Relaxed surfaces of Ce2Ta2C3 (C2/m)

Miller indices refer to the conventional cell with roughly a = 10.7 Å, b = 3.2 Å, c = 6.1 Å, beta = 94.5°. A slab's termination, or an adsorbate's site, needn't be the most stable one. Unless it was free, the lattice is the bulk crystal's, which may come from another functional.

A (001) slab (6 C, 4 Ce and 4 Ta atoms), relaxed in RPBE:
14
Lattice="3.2274 0 0 -1.6137 5.3725 0 0 0 26.6117" pbc="T T F"
Ce 0 4.524 7.906
C 1.614 3.079 8.866
Ta 0 1.743 9.751
C 1.614 0.261 10.185
Ta 1.614 4.208 10.766
C 0 2.822 11.582
Ce 1.614 1.28 12.655
Ce 0 4.093 13.956
C 1.614 2.551 15.029
Ta 0 1.164 15.846
C 0 5.111 16.426
Ta 1.614 3.629 16.861
C 0 2.293 17.746
Ce 1.614 0.848 18.705

A (001) slab with O added as an adsorbate (12 C, 8 Ce, 1 O and 8 Ta atoms), relaxed in RPBE with the first 18 atoms held:
29
Lattice="1.6137 5.3725 0 -6.4547 0 0 0 0 26.6117" pbc="T T F"
Ce -3.227 4.524 6.656
Ce 0 4.524 6.656
C -4.841 3.079 7.616
C -1.614 3.079 7.616
Ta -3.227 1.743 8.501
Ta 0 1.743 8.501
C -4.841 0.261 8.935
C -1.614 0.261 8.935
Ta -4.841 4.208 9.516
Ta -1.614 4.208 9.516
C -3.227 2.822 10.332
C 0 2.822 10.332
Ce -4.841 1.28 11.405
Ce -1.614 1.28 11.405
Ce -3.227 4.093 12.706
Ce 0 4.093 12.706
C -4.841 2.551 13.779
C -1.614 2.551 13.779
Ta -3.212 1.191 14.592
Ta -0.015 1.187 14.577
C -3.227 5.118 15.164
C 0 5.11 15.158
Ta -4.845 3.62 15.61
Ta -1.609 3.668 15.715
C 0.014 2.295 16.434
C -3.241 2.215 16.501
Ce -4.895 0.742 17.451
Ce -1.563 0.756 17.459
O -1.609 4.694 17.733
